Relaxed crystal structures

Mn4CrS5 (Cmc21), relaxed in r2SCAN+rVV10:
{"group": "Cmc2_1", "cell": {"a": 20.16, "b": 6.486, "c": 6.362}, "sites": [["Cr", "4a", 0, 0.3495, 0], ["Mn", "8b", 0.2013, 0.3354, 0.0176], ["Mn", "8b", 0.401, 0.3359, 0.0193], ["S", "4a", 0, 0.3123, 0.365], ["S", "8b", 0.199, 0.3196, 0.3921], ["S", "8b", 0.3994, 0.3154, 0.3955]]}

Mn3Sb2S6 (C2), relaxed in r2SCAN+rVV10:
{"group": "C2", "cell": {"a": 5.526, "b": 5.493, "c": 16.656, "beta": 98.34}, "sites": [["Mn", "2a", 0, 0, 0], ["Mn", "4c", 0.0717, 0.5032, 0.1684], ["Sb", "4c", 0.7816, 0.3868, 0.378], ["S", "4c", 0.2853, 0.2512, 0.084], ["S", "4c", 0.8947, 0.2152, 0.2494], ["S", "4c", 0.2327, 0.4549, 0.4295]]}

Mn7Sb2S10 (C2), relaxed in r2SCAN+rVV10:
{"group": "C2", "cell": {"a": 5.498, "b": 5.511, "c": 27.687, "beta": 94.95}, "sites": [["Mn", "2a", 0, 0, 0], ["Mn", "4c", 0.0437, 0.5, 0.1006], ["Mn", "4c", 0.0876, -0.0001, 0.2011], ["Mn", "4c", 0.1292, 0.5028, 0.3018], ["Sb", "4c", 0.8018, 0.3851, 0.427], ["S", "4c", 0.2718, 0.25, 0.0503], ["S", "4c", 0.3156, 0.7499, 0.1508], ["S", "4c", 0.358, 0.2511, 0.2513], ["S", "4c", 0.9384, 0.2149, 0.3501], ["S", "4c", 0.2456, 0.4544, 0.4577]]}
